Relaxed point defects in Zn4Te3Se (P-43m)

Each is one defect in a periodic cell, named by the atoms that it adds and removes. Nearby atoms may have rearranged, and its site needn't be the most stable one. Unless it was free, the lattice is the bulk crystal's, which may come from another functional.

Sb in place of one Te atom (SbSe6Te17Zn24, charge +1, atomic moments summing to 1.2 μB), relaxed in r2SCAN+rVV10:
48
Lattice="-5.9743 -5.9743 5.9743 -5.9743 5.9743 5.9743 -5.9743 0 -11.9485" pbc="T T T"
Zn -7.414 1.348 -7.362
Te -9.006 -2.995 -5.963
Se -11.914 0.026 -6.003
Se -5.956 -0.041 -5.963
Te -8.908 2.982 -5.983
Zn -10.589 -4.599 -4.556
Zn -7.442 -1.46 -4.527
Zn -10.499 1.446 -4.533
Zn -4.54 1.437 -4.541
Sb -11.935 -2.995 -3.015
Te -5.984 -2.983 -2.98
Te -14.93 0.017 -2.986
Te -8.975 -0.007 -2.982
Te -2.982 0.005 -2.995
Te -11.943 2.984 -2.99
Te -5.965 2.972 -2.971
Zn -16.446 -1.469 -1.463
Zn -4.54 -1.428 -1.451
Zn -10.612 -1.375 -1.417
Zn -7.411 1.436 -1.418
Zn -13.391 1.457 -1.426
Zn -10.484 4.51 -1.442
Te -9.009 -2.977 -0.037
Se -11.972 0.044 0.04
Se -5.969 -0.006 -0.005
Te -8.95 2.98 0.018
Zn -7.427 -1.427 1.411
Zn -4.541 1.436 1.419
Zn -7.398 4.546 1.442
Zn -13.369 -1.426 1.466
Zn -10.508 1.453 1.461
Te -2.953 -0.007 2.944
Te -5.979 -2.973 2.961
Te -14.947 0.003 2.985
Te -8.962 -0.015 2.987
Te -5.958 2.978 2.972
Zn -7.379 -4.554 4.521
Zn -4.53 -1.432 4.524
Zn -13.388 1.438 4.541
Zn -7.417 1.447 4.514
Zn -10.502 -1.43 4.557
Se -5.963 5.917 5.918
Te -8.908 -3.008 5.986
Se -11.949 0 5.974
Te -8.966 2.978 5.955
Zn -7.417 -1.34 7.365
Zn -10.515 1.444 7.394
Zn -7.391 4.507 7.37

Sb in place of one Te atom (SbSe6Te17Zn24, charge +3), loosely relaxed in r2SCAN+rVV10:
48
Lattice="-5.9743 -5.9743 5.9743 -5.9743 5.9743 5.9743 -5.9743 0 -11.9485" pbc="T T T"
Te -8.858 0.076 -8.977
Zn -7.175 1.345 -7.364
Te -8.972 -2.954 -6.081
Te -8.89 2.967 -6.105
Se -6.115 -0.198 -5.776
Zn -10.274 -4.868 -5.092
Zn -10.474 1.494 -4.619
Zn -7.543 -1.602 -4.377
Zn -4.777 1.33 -4.412
Te -11.932 2.992 -3.079
Te -3.043 0.031 -2.989
Te -8.979 0.068 -3.002
Te -6.043 -3.003 -2.847
Sb -10.954 -3.569 -2.476
Zn -13.395 1.505 -1.583
Zn -4.521 -1.427 -1.409
Zn -7.454 1.492 -1.399
Zn -10.707 4.411 -1.283
Zn -10.296 -0.873 -1.073
Te -9.31 -3.121 -0.1
Se -5.934 0.076 -0.049
Te -9.015 2.984 0.047
Se -12.075 0.181 0.076
Zn -13.368 -1.487 1.291
Zn -1.49 -1.463 1.423
Zn -4.497 1.465 1.453
Zn -7.484 4.56 1.456
Zn -7.218 -1.174 1.554
Zn -10.556 1.532 1.551
Te -5.979 -2.989 2.897
Te -6.014 2.976 2.902
Te -12.06 -2.892 3.028
Te -9.023 -0.02 2.97
Te -15.2 0.035 3.119
Zn -4.526 -1.39 4.393
Zn -4.552 4.44 4.423
Zn -7.415 -4.506 4.454
Zn -7.421 1.462 4.463
Zn -10.522 -1.451 4.571
Zn -13.343 1.362 4.609
Se -6.046 5.872 5.832
Se -5.9 0.06 5.865
Te -8.96 2.965 5.942
Te -8.914 -3.005 5.954
Se -11.965 -0.044 6.018
Zn -7.623 -1.09 7.038
Zn -10.495 1.429 7.366
Te -8.95 -0.026 8.943

Sb in place of one Te atom (SbSe6Te17Zn24, charge +2, atomic moments summing to 0.6 μB), relaxed in r2SCAN+rVV10:
48
Lattice="-5.9743 -5.9743 5.9743 -5.9743 5.9743 5.9743 -5.9743 0 -11.9485" pbc="T T T"
Zn -10.51 -1.504 -7.367
Zn -7.513 1.352 -7.353
Se -11.847 0.12 -6.056
Se -6.001 -0.007 -5.979
Te -8.907 2.993 -5.96
Te -9.004 -3.014 -5.915
Zn -10.624 -4.663 -4.667
Zn -7.421 -1.47 -4.532
Zn -4.576 1.409 -4.516
Zn -10.494 1.519 -4.508
Sb -12.518 -3.291 -3.541
Te -5.988 -2.98 -2.975
Te -8.986 -0.005 -3.02
Te -2.99 0.005 -2.988
Te -11.944 2.99 -2.953
Te -5.957 2.953 -2.91
Zn -4.539 -1.435 -1.461
Zn -7.441 1.408 -1.403
Zn -13.404 1.493 -1.406
Zn -10.503 4.544 -1.418
Zn -10.326 -1.119 -1.147
Te -9.037 -3.026 -0.022
Se -5.995 -0.051 -0.017
Te -8.98 2.97 0.007
Se -12.021 0.037 0.074
Zn -7.441 -1.485 1.415
Zn -4.548 1.299 1.43
Zn -7.445 4.523 1.431
Zn -13.401 -1.448 1.532
Zn -10.513 1.456 1.486
Te -5.944 2.937 2.873
Te -5.988 -2.974 2.987
Te -2.967 -0.138 2.952
Te -15.008 0.028 2.973
Te -8.939 -0.029 2.996
Zn -4.465 4.384 4.42
Zn -7.3 -4.662 4.509
Zn -10.669 -1.241 4.453
Zn -13.417 1.443 4.493
Zn -7.403 1.489 4.465
Se -5.913 5.758 5.831
Te -8.967 2.969 5.922
Se -12 0.042 6.009
Te -8.602 -3.157 6.245
Zn -7.358 4.444 7.336
Zn -7.382 -0.959 7.383
Zn -10.536 1.504 7.384
Te -9.018 0.093 8.996

Sb in place of one Te atom (SbSe12Te35Zn48, charge -1), relaxed in r2SCAN+rVV10:
96
Lattice="5.9743 11.9485 5.9743 5.9743 5.9743 -11.9485 -5.9743 11.9485 -5.9743" pbc="T T T"
Zn 1.396 19.422 -16.428
Te 2.984 11.947 -14.932
Te 0.002 14.945 -14.937
Zn 1.441 16.51 -13.389
Zn 4.526 19.356 -13.383
Se -0.002 11.953 -11.953
Se 5.969 11.96 -11.952
Te 2.982 14.938 -11.954
Te 2.985 8.975 -11.938
Se -0.007 17.917 -11.936
Te 2.998 20.919 -11.949
Zn 1.442 13.382 -10.509
Zn -1.431 16.485 -10.51
Zn 4.536 16.477 -10.513
Zn 1.447 19.359 -10.529
Zn 7.409 19.352 -10.507
Zn 4.537 22.447 -10.517
Zn 4.6 10.465 -10.447
Te 0.006 8.96 -8.961
Sb 5.982 8.963 -8.951
Te -2.975 11.946 -8.96
Te 2.98 11.951 -8.965
Te 0.005 14.935 -8.967
Te 5.976 14.929 -8.962
Te 2.99 17.919 -8.962
Te 8.967 17.927 -8.953
Te 0.002 20.908 -8.968
Te 5.976 20.908 -8.958
Te 2.992 23.898 -8.962
Te 2.978 5.977 -8.945
Zn 4.595 7.47 -7.454
Zn 7.361 10.47 -7.458
Zn 1.455 10.511 -7.407
Zn -1.428 13.397 -7.409
Zn 4.533 13.372 -7.412
Zn 1.436 16.483 -7.417
Zn 7.41 16.478 -7.415
Zn 4.537 19.354 -7.415
Zn 10.514 19.369 -7.385
Zn 7.413 22.445 -7.404
Zn 1.434 22.457 -7.42
Zn 4.535 25.341 -7.415
Te 2.981 2.988 -5.969
Se -0.003 5.971 -5.966
Te -2.981 8.963 -5.978
Te 2.978 8.952 -5.964
Se -5.957 11.946 -5.978
Se 0.003 11.946 -5.977
Se 5.983 11.965 -5.962
Te -2.971 14.931 -5.975
Te 2.985 14.937 -5.973
Te 8.967 14.939 -5.967
Se 0.001 17.924 -5.98
Se 5.974 17.92 -5.975
Te 2.988 20.908 -5.976
Zn 4.537 10.512 -4.555
Zn 1.439 7.413 -4.532
Zn -1.43 10.512 -4.531
Zn 1.434 13.382 -4.537
Zn 7.407 13.391 -4.534
Zn -1.452 16.492 -4.54
Zn 4.536 16.48 -4.541
Zn 10.505 16.512 -4.536
Zn 1.436 19.353 -4.542
Zn 7.427 19.355 -4.541
Zn 4.542 22.457 -4.539
Te 0.005 2.988 -2.979
Te 2.984 5.965 -2.984
Te -0.002 8.954 -2.982
Te -2.971 11.946 -2.996
Te 2.984 11.941 -2.987
Te -0.002 14.935 -2.989
Te 5.965 14.931 -2.978
Te -2.975 17.927 -2.978
Te 2.988 17.921 -2.986
Te 0.011 20.913 -2.995
Zn 1.441 4.538 -1.413
Zn -1.434 7.411 -1.433
Zn 4.534 7.41 -1.446
Zn 1.432 10.506 -1.438
Zn 4.528 13.376 -1.441
Zn 1.429 16.483 -1.44
Zn 7.407 16.489 -1.447
Zn -1.437 19.364 -1.448
Zn 4.543 19.362 -1.438
Zn 1.432 22.464 -1.438
Te 2.99 8.962 0
Se 0.002 11.945 0.003
Se 5.975 11.947 0
Te 2.983 14.931 0.001
Se 0.002 17.928 0.002
Zn 1.443 7.395 1.436
Zn 4.531 10.511 1.438
Zn 7.413 13.382 1.444
Zn 4.536 16.48 1.441
Zn 1.439 19.362 1.438

Sb in place of one Te atom (SbSe12Te35Zn48, atomic moments summing to 0.6 μB), relaxed in r2SCAN+rVV10:
96
Lattice="5.9743 11.9485 5.9743 5.9743 5.9743 -11.9485 -5.9743 11.9485 -5.9743" pbc="T T T"
Zn 1.331 19.333 -16.482
Te -0.002 14.94 -14.94
Zn 1.45 16.482 -13.397
Zn 4.506 19.382 -13.389
Zn 4.524 25.332 -13.386
Se 0.003 11.955 -11.953
Se 5.952 17.944 -11.951
Te 2.995 8.992 -11.944
Te -2.982 14.942 -11.946
Te 2.989 14.939 -11.948
Se 0.039 17.894 -11.902
Te 2.976 20.938 -11.949
Se 5.966 23.903 -11.948
Zn 4.631 10.521 -10.526
Zn 1.443 13.377 -10.511
Zn 7.423 13.403 -10.496
Zn -1.432 16.469 -10.495
Zn 4.523 16.501 -10.51
Zn 1.463 19.383 -10.493
Zn 7.394 19.374 -10.516
Zn 4.521 22.466 -10.512
Te 3.023 6.007 -8.951
Te 0.007 8.98 -8.952
Sb 5.983 9.01 -8.964
Te 3.005 11.95 -8.974
Te 5.968 14.955 -8.958
Te 8.949 17.936 -8.967
Te 5.969 20.929 -8.962
Te 2.984 23.907 -8.953
Te 8.938 11.94 -8.94
Te 0 14.926 -8.944
Te 2.994 17.935 -8.936
Zn 4.656 7.38 -7.398
Zn 1.465 10.525 -7.413
Zn 7.311 10.526 -7.376
Zn -1.454 13.382 -7.399
Zn 4.522 13.403 -7.409
Zn 1.43 16.493 -7.406
Zn 7.403 16.502 -7.408
Zn 4.553 19.381 -7.397
Zn 10.488 19.374 -7.413
Zn 1.432 22.466 -7.409
Zn 7.417 22.46 -7.415
Zn 4.54 25.339 -7.414
Se 0.008 5.992 -5.97
Te 3.033 8.96 -6.004
Se 0.007 11.957 -5.975
Te -3.027 14.932 -5.955
Te 8.956 14.946 -5.978
Te 2.987 14.957 -5.958
Se -0.017 17.927 -5.972
Se 5.991 17.95 -5.955
Te 2.982 20.917 -5.967
Se 5.963 12.008 -5.927
Zn 1.459 7.42 -4.548
Zn -1.448 10.526 -4.549
Zn 4.524 10.532 -4.532
Zn 1.432 13.398 -4.531
Zn 7.415 13.422 -4.507
Zn -1.468 16.493 -4.536
Zn 4.543 16.511 -4.529
Zn 10.5 16.488 -4.542
Zn 1.428 19.358 -4.539
Zn 7.438 19.393 -4.521
Zn 4.544 22.462 -4.543
Te -0.005 2.995 -2.991
Te -2.988 5.983 -2.994
Te 2.994 5.981 -2.986
Te 0.011 8.988 -3.012
Te 5.969 8.976 -2.984
Te -2.999 11.966 -3
Te 2.987 11.971 -2.973
Te -0.016 14.95 -2.99
Te 5.982 14.974 -2.963
Te 2.982 17.939 -2.981
Te -0.019 20.908 -3
Te 2.988 23.899 -2.992
Zn -1.435 7.437 -1.47
Zn 1.435 22.447 -1.463
Zn 1.429 4.548 -1.444
Zn 4.533 7.426 -1.432
Zn 1.421 10.533 -1.435
Zn 4.544 13.407 -1.427
Zn 1.425 16.495 -1.445
Zn 7.437 16.519 -1.427
Zn 4.543 19.373 -1.436
Se 0.009 6.031 -0.033
Te 2.977 8.982 -0.002
Se 5.975 11.961 0.003
Te 2.976 14.95 -0.001
Te 2.981 20.916 -0.005
Zn 4.525 10.53 1.434
Zn 7.411 13.391 1.438
Zn 4.534 16.493 1.43
Zn 1.432 19.36 1.433
Se 5.955 11.922 5.931

P in place of one Te atom (PSe6Te17Zn24, charge +1), relaxed in r2SCAN+rVV10:
48
Lattice="-5.9743 -5.9743 5.9743 -5.9743 5.9743 5.9743 -5.9743 0 -11.9485" pbc="T T T"
Te -8.883 0.068 -8.988
Zn -10.401 -1.418 -7.476
Zn -7.154 1.396 -7.477
Te -8.893 2.949 -6.078
Te -8.936 -3.02 -6.024
Se -11.842 0.05 -6.035
Se -6.079 -0.055 -5.776
Zn -10.863 -4.31 -4.875
Zn -4.601 1.443 -4.461
Zn -10.442 1.48 -4.519
Zn -7.495 -1.52 -4.422
Te -9.037 -0.06 -2.952
Te -14.883 -0.015 -3.001
Te -3.042 -0.036 -2.991
Te -11.905 3.041 -3.014
Te -6.062 3.04 -2.922
P -11.345 -3.638 -2.708
Zn -10.459 -1.751 -1.551
Zn -13.311 1.44 -1.495
Zn -4.572 -1.488 -1.44
Zn -7.492 1.398 -1.425
Zn -7.473 -4.46 -1.269
Zn -10.641 4.591 -1.295
Se -11.846 -0.047 -0.139
Se -5.97 0.018 -0.02
Te -9.001 3.008 -0.019
Te -8.936 -2.924 0.221
Zn -13.112 -1.628 1.118
Zn -1.452 -1.429 1.415
Zn -10.517 1.429 1.425
Zn -4.533 1.436 1.426
Zn -7.448 4.533 1.427
Zn -7.349 -1.334 1.519
Te -5.971 2.996 2.938
Te -5.931 -2.963 2.991
Te -8.962 0.049 3.024
Te -11.996 2.895 3.027
Te -15.465 0.49 3.243
Zn -7.43 -4.55 4.424
Zn -10.524 -1.396 4.542
Zn -7.384 1.496 4.529
Se -6.031 5.919 5.838
Te -8.938 -3.01 5.93
Se -11.977 -0.004 5.993
Te -8.962 2.98 5.98
Zn -7.598 -1.142 7.057
Zn -10.518 1.437 7.404
Zn -10.487 -1.471 10.45

P in place of one Te atom (PSe12Te35Zn48, charge -1), relaxed in r2SCAN+rVV10:
96
Lattice="5.9743 11.9485 5.9743 5.9743 5.9743 -11.9485 -5.9743 11.9485 -5.9743" pbc="T T T"
Zn 1.276 19.56 -16.297
Te 2.956 17.966 -14.956
Te 2.992 11.948 -14.926
Te 0 14.949 -14.938
Zn 4.558 13.366 -13.353
Zn 1.443 16.52 -13.394
Zn 4.511 19.352 -13.382
Zn 4.512 25.314 -13.394
Te 2.982 14.94 -11.956
Se -0.016 17.969 -11.996
Te 2.963 20.934 -11.987
Se 5.989 6.022 -11.902
Te 3.023 8.989 -11.899
Se 5.959 11.909 -11.904
Zn 1.439 19.369 -10.552
Zn 1.456 13.368 -10.507
Zn -1.418 16.518 -10.54
Zn 4.532 16.484 -10.514
Zn 7.412 19.355 -10.508
Zn 4.514 22.451 -10.531
Zn 7.41 25.332 -10.504
Zn 4.702 10.332 -10.311
Te 0.014 8.965 -8.963
P 5.979 8.966 -8.959
Te 3.011 11.917 -8.984
Te -2.988 11.951 -8.951
Te -0.003 14.933 -8.97
Te 5.975 14.926 -8.965
Te 2.981 17.934 -8.972
Te 5.974 20.92 -8.962
Te 2.984 23.896 -8.965
Te 3.026 6.023 -8.939
Te 8.932 11.912 -8.935
Zn 4.704 7.615 -7.595
Zn 7.253 10.325 -7.598
Zn 1.461 10.522 -7.407
Zn -1.453 13.406 -7.388
Zn 4.531 13.355 -7.419
Zn 1.435 16.489 -7.424
Zn 7.411 16.484 -7.418
Zn 4.536 19.36 -7.417
Zn 10.515 19.376 -7.373
Zn 7.437 22.442 -7.387
Zn 1.429 22.457 -7.425
Zn 4.538 25.337 -7.42
Te 2.989 2.993 -5.978
Se 0.004 5.975 -5.98
Te 3.015 8.944 -6.013
Te -2.988 8.962 -5.968
Se 5.995 11.911 -6.022
Se -0.002 11.95 -5.975
Te 2.987 14.934 -5.986
Te 8.964 14.941 -5.972
Se 0.001 17.927 -5.976
Se 5.975 17.927 -5.976
Te 2.984 20.914 -5.974
Se 5.973 23.896 -5.978
Te -3.016 14.92 -5.934
Zn 1.461 7.423 -4.559
Zn 4.537 10.512 -4.577
Zn 7.403 13.361 -4.574
Zn -1.462 10.539 -4.523
Zn 1.437 13.385 -4.539
Zn -1.467 16.497 -4.545
Zn 4.536 16.481 -4.546
Zn 10.502 16.521 -4.537
Zn 1.43 19.364 -4.531
Zn 7.439 19.354 -4.542
Zn 4.535 22.464 -4.531
Te 0.005 2.994 -2.976
Te 2.984 5.968 -2.989
Te -0.006 8.957 -2.996
Te 5.97 8.96 -3.002
Te 2.994 11.94 -2.996
Te -0.016 14.934 -2.994
Te 5.99 14.936 -2.997
Te 2.99 17.92 -2.984
Te -0.001 20.917 -2.967
Zn 7.437 16.513 -1.463
Zn 1.445 4.542 -1.406
Zn 4.532 7.411 -1.444
Zn 1.434 10.508 -1.446
Zn 4.538 13.387 -1.45
Zn 1.425 16.48 -1.448
Zn 4.541 19.37 -1.438
Zn 1.422 22.492 -1.397
Te 2.984 8.959 0.002
Se 0.001 11.949 -0.002
Se 5.976 11.951 -0.001
Te 2.988 14.938 -0.004
Se 0 17.922 0
Zn 1.445 7.379 1.438
Zn 4.531 10.511 1.44
Zn 7.414 13.392 1.44
Zn 4.541 16.487 1.439
Te 2.998 11.96 3

Tl in place of one Zn atom (Se6Te18TlZn23, charge +1), relaxed in r2SCAN+rVV10:
48
Lattice="-5.9743 -5.9743 5.9743 -5.9743 5.9743 5.9743 -5.9743 0 -11.9485" pbc="T T T"
Zn -7.456 1.392 -7.355
Te -8.842 -2.865 -6.121
Se -5.956 0.007 -5.971
Te -8.972 2.997 -5.963
Tl -10.473 -4.482 -4.495
Zn -7.369 -1.403 -4.504
Zn -10.517 1.437 -4.543
Zn -4.524 1.441 -4.533
Te -8.959 0.01 -2.997
Te -2.997 -0.017 -3.001
Te -11.939 2.996 -3.001
Te -5.957 2.97 -2.978
Te -12.092 -2.86 -2.862
Zn -13.325 1.391 -1.476
Zn -10.462 -1.393 -1.399
Zn -4.543 -1.43 -1.437
Zn -7.405 1.435 -1.431
Zn -10.532 4.485 -1.379
Te -8.958 -2.992 0
Se -11.926 0.016 0.02
Se -5.975 -0.005 -0.005
Te -8.948 2.967 0.019
Zn -13.318 -1.481 1.405
Zn -1.488 -1.474 1.444
Zn -7.415 -1.428 1.427
Zn -4.549 1.438 1.417
Zn -7.405 4.54 1.441
Zn -10.487 1.441 1.472
Te -5.988 -2.991 2.974
Te -8.955 -0.014 2.994
Te -2.991 0.014 2.97
Te -11.944 2.985 2.988
Te -5.982 2.966 2.97
Te -14.812 -0.129 3.105
Zn -7.448 -4.527 4.494
Zn -10.506 -1.433 4.537
Zn -4.601 -1.387 4.478
Zn -7.417 1.44 4.531
Zn -4.527 4.497 4.484
Zn -13.329 1.465 4.588
Se -6.056 5.886 5.889
Te -8.967 -2.999 5.963
Se -11.932 -0.013 5.989
Se -5.98 0.008 5.974
Te -8.979 2.972 5.96
Zn -7.475 -1.39 7.355
Zn -10.521 1.445 7.406
Te -8.975 0.016 8.963

Tl in place of one Zn atom (Se6Te18TlZn23, charge -1), relaxed in r2SCAN+rVV10:
48
Lattice="-5.9743 -5.9743 5.9743 -5.9743 5.9743 5.9743 -5.9743 0 -11.9485" pbc="T T T"
Te -8.885 0.034 -8.986
Zn -10.399 -1.388 -7.369
Zn -7.383 1.559 -7.428
Se -11.924 0.017 -5.959
Se -5.949 0.078 -6.03
Te -8.843 -2.847 -5.908
Te -8.956 3.022 -5.92
Tl -10.939 -4.845 -4.89
Zn -7.307 -1.326 -4.523
Zn -10.499 1.448 -4.52
Zn -13.338 -1.381 -4.441
Te -3.087 0.029 -3.106
Te -5.966 -2.964 -2.959
Te -8.923 0.045 -2.969
Te -11.905 3.016 -2.978
Te -14.926 0.044 -2.907
Te -11.887 -2.798 -2.834
Zn -4.479 -1.46 -1.453
Zn -13.366 1.538 -1.369
Zn -7.378 1.473 -1.436
Zn -10.444 4.589 -1.442
Zn -10.475 -1.286 -1.322
Te -8.906 -2.916 0.023
Se -5.949 -0.033 -0.044
Te -8.966 2.971 0.014
Se -11.955 0.08 0.091
Zn -4.483 1.363 1.344
Zn -10.533 -4.465 1.35
Zn -13.395 -1.377 1.523
Zn -7.355 -1.417 1.488
Zn -10.499 1.467 1.505
Zn -7.425 4.493 1.489
Te -5.931 2.845 2.88
Te -11.911 -2.963 2.994
Te -8.943 -0.001 3.015
Te -5.924 -2.955 3.057
Te -14.839 0.078 3.101
Zn -7.482 -4.54 4.438
Zn -4.514 4.425 4.449
Zn -10.466 -1.449 4.574
Zn -7.393 1.449 4.56
Zn -13.304 1.455 4.639
Se -6.615 5.298 5.305
Te -8.88 -2.974 6.008
Se -11.938 -0.069 6.042
Te -9.072 2.853 6.012
Zn -7.483 4.416 7.41
Zn -10.579 1.365 7.487

Tl in place of one Zn atom (Se6Te18TlZn23, atomic moments summing to 0.7 μB), loosely relaxed in r2SCAN+rVV10:
48
Lattice="-5.9743 -5.9743 5.9743 -5.9743 5.9743 5.9743 -5.9743 0 -11.9485" pbc="T T T"
Zn -7.421 1.45 -7.396
Te -8.813 -2.811 -6.071
Se -11.946 -0.001 -5.971
Se -5.944 0.042 -5.994
Te -8.971 2.988 -5.944
Tl -10.612 -4.581 -4.614
Zn -4.528 1.461 -4.572
Zn -7.344 -1.364 -4.508
Zn -10.52 1.438 -4.54
Te -5.972 -2.973 -2.97
Te -14.959 0.031 -2.956
Te -8.954 0.022 -2.988
Te -3.029 -0.015 -3.048
Te -11.929 2.996 -3.002
Te -12.027 -2.805 -2.829
Zn -4.525 -1.433 -1.438
Zn -10.469 -1.347 -1.357
Zn -13.351 1.446 -1.437
Zn -7.401 1.445 -1.439
Zn -10.508 4.519 -1.405
Te -8.935 -2.96 0.01
Se -5.972 -0.014 -0.019
Te -8.97 2.95 0.018
Se -11.942 0.052 0.057
Zn -13.339 -1.46 1.441
Zn -4.533 1.423 1.373
Zn -7.422 4.507 1.442
Zn -7.388 -1.427 1.455
Zn -10.498 1.445 1.499
Te -2.961 0.041 2.936
Te -5.974 2.917 2.932
Te -11.908 -3.002 2.998
Te -5.961 -2.971 3.011
Te -8.948 -0.013 3.008
Te -14.779 -0.095 3.139
Zn -7.476 -4.539 4.45
Zn -4.519 -1.369 4.498
Zn -4.523 4.438 4.458
Zn -10.493 -1.433 4.559
Zn -7.404 1.438 4.55
Zn -13.32 1.462 4.609
Se -6.23 5.696 5.702
Te -8.933 -2.987 5.971
Se -11.935 -0.033 6.021
Te -9.025 2.921 5.972
Zn -7.443 -1.389 7.418
Zn -10.552 1.415 7.444
Zn -7.489 4.446 7.405

As in place of one Te atom (AsSe6Te17Zn24, charge +1), relaxed in r2SCAN+rVV10:
48
Lattice="-5.9743 -5.9743 5.9743 -5.9743 5.9743 5.9743 -5.9743 0 -11.9485" pbc="T T T"
Te -8.9 0.056 -8.99
Zn -10.407 -1.424 -7.473
Zn -7.229 1.373 -7.425
Te -8.914 2.966 -6.057
Te -8.919 -3.014 -6.035
Se -11.837 0.048 -6.03
Se -6.08 -0.064 -5.778
Zn -10.814 -4.358 -4.928
Zn -4.609 1.444 -4.464
Zn -10.448 1.479 -4.51
Zn -7.492 -1.528 -4.415
Te -14.864 -0.023 -3.007
Te -9.019 -0.042 -2.951
Te -3.048 -0.039 -2.997
Te -11.912 3.039 -3.016
Te -6.056 3.05 -2.921
As -11.426 -3.562 -2.741
Zn -10.443 -1.672 -1.498
Zn -13.306 1.441 -1.496
Zn -4.573 -1.482 -1.435
Zn -7.487 1.411 -1.417
Zn -7.479 -4.475 -1.272
Zn -10.643 4.597 -1.314
Se -11.855 -0.026 -0.111
Se -5.973 0.017 -0.016
Te -9.006 3.015 -0.019
Te -8.935 -2.932 0.219
Zn -13.136 -1.604 1.14
Zn -1.452 -1.429 1.417
Zn -10.512 1.439 1.438
Zn -4.534 1.431 1.422
Zn -7.444 4.531 1.427
Zn -7.346 -1.348 1.522
Te -5.965 2.99 2.935
Te -5.927 -2.975 2.995
Te -8.954 0.047 3.022
Te -11.994 2.896 3.04
Te -15.447 0.469 3.216
Zn -7.435 -4.557 4.417
Zn -10.509 -1.394 4.549
Zn -7.378 1.492 4.529
Se -6.037 5.901 5.819
Te -8.933 -3.019 5.933
Se -11.972 -0.007 5.996
Te -8.957 2.98 5.978
Zn -7.569 -1.173 7.066
Zn -10.508 1.435 7.402
Zn -10.481 -1.469 10.437

As in place of one Te atom (AsSe6Te17Zn24, charge +3), relaxed in r2SCAN+rVV10:
48
Lattice="-5.9743 -5.9743 5.9743 -5.9743 5.9743 5.9743 -5.9743 0 -11.9485" pbc="T T T"
Zn -7.556 -1.43 -10.315
Zn -7.286 1.315 -7.545
Te -8.874 -2.914 -6.042
Se -5.907 -0.009 -6.013
Te -8.782 2.888 -6.003
Se -12.299 -5.383 -5.382
Zn -10.092 -4.554 -4.574
Zn -13.29 -1.534 -4.629
Zn -7.317 -1.412 -4.554
Zn -10.522 1.44 -4.607
Zn -4.523 1.424 -4.519
As -12.378 -3.639 -3.655
Te -14.766 -0.013 -3.056
Te -8.963 -0.001 -3.064
Te -5.943 -2.952 -2.976
Te -11.889 3.02 -3.028
Te -2.978 0.009 -2.926
Zn -16.002 -1.888 -1.882
Zn -7.425 1.441 -1.463
Zn -13.261 1.451 -1.457
Zn -4.536 -1.423 -1.386
Zn -10.473 4.501 -1.419
Zn -10.216 -1.101 -1.14
Te -8.976 -3.019 -0.003
Se -6.051 -0.045 -0.018
Te -8.921 2.991 0.012
Se -11.935 0.052 0.062
Zn -13.312 -1.467 1.442
Zn -4.714 1.4 1.416
Zn -7.432 4.61 1.42
Zn -7.425 -1.47 1.475
Zn -10.447 1.49 1.5
Te -11.916 -2.997 3.011
Te -5.97 -3.043 2.999
Te -14.857 -0.047 3.042
Te -8.944 -0.003 3.013
Te -3.204 -0.013 3.044
Te -6.068 2.997 3.007
Zn -7.559 -4.363 4.541
Zn -10.582 -1.307 4.54
Zn -13.343 1.488 4.518
Zn -4.645 -1.481 4.59
Zn -7.451 1.427 4.599
Te -9.169 -2.946 5.993
Se -5.99 -0.014 5.976
Se -11.977 0.062 5.997
Te -8.945 3.017 6.024
Zn -10.487 1.423 7.4

As in place of one Te atom (AsSe6Te17Zn24, charge +2, atomic moments summing to 0.6 μB), relaxed in r2SCAN+rVV10:
48
Lattice="-5.9743 -5.9743 5.9743 -5.9743 5.9743 5.9743 -5.9743 0 -11.9485" pbc="T T T"
Te -8.878 0.065 -8.996
Zn -10.418 -1.411 -7.487
Zn -7.227 1.364 -7.372
Te -8.916 -3.009 -6.05
Te -8.918 2.963 -6.054
Se -11.839 0.045 -6.035
Se -6.075 -0.087 -5.758
Zn -10.774 -4.356 -4.926
Zn -4.636 1.439 -4.451
Zn -10.457 1.475 -4.515
Zn -7.497 -1.546 -4.41
Te -14.876 -0.018 -3.002
Te -9.012 -0.043 -2.958
Te -3.043 -0.037 -2.995
Te -11.901 3.039 -3.015
Te -6.059 3.049 -2.913
As -11.365 -3.62 -2.678
Zn -10.447 -1.603 -1.474
Zn -13.301 1.441 -1.513
Zn -4.578 -1.481 -1.431
Zn -7.472 1.404 -1.409
Zn -7.436 -4.511 -1.296
Zn -10.634 4.577 -1.289
Se -11.862 -0.024 -0.095
Se -5.966 0.009 -0.014
Te -8.992 3.002 -0.017
Te -8.936 -2.988 0.201
Zn -13.138 -1.616 1.148
Zn -1.442 -1.432 1.416
Zn -10.489 1.433 1.443
Zn -4.535 1.438 1.423
Zn -7.438 4.541 1.424
Zn -7.368 -1.341 1.494
Te -5.968 2.992 2.94
Te -5.935 -2.979 2.983
Te -8.947 0.032 3.028
Te -11.991 2.883 3.029
Te -15.429 0.422 3.204
Zn -7.433 -4.554 4.429
Zn -7.377 1.493 4.531
Zn -10.495 -1.412 4.551
Se -6.029 5.914 5.836
Te -8.929 -3.025 5.938
Se -11.953 -0.019 5.993
Te -8.964 2.983 5.977
Zn -7.599 -1.146 7.05
Zn -10.507 1.431 7.401
Zn -10.484 -1.467 10.437
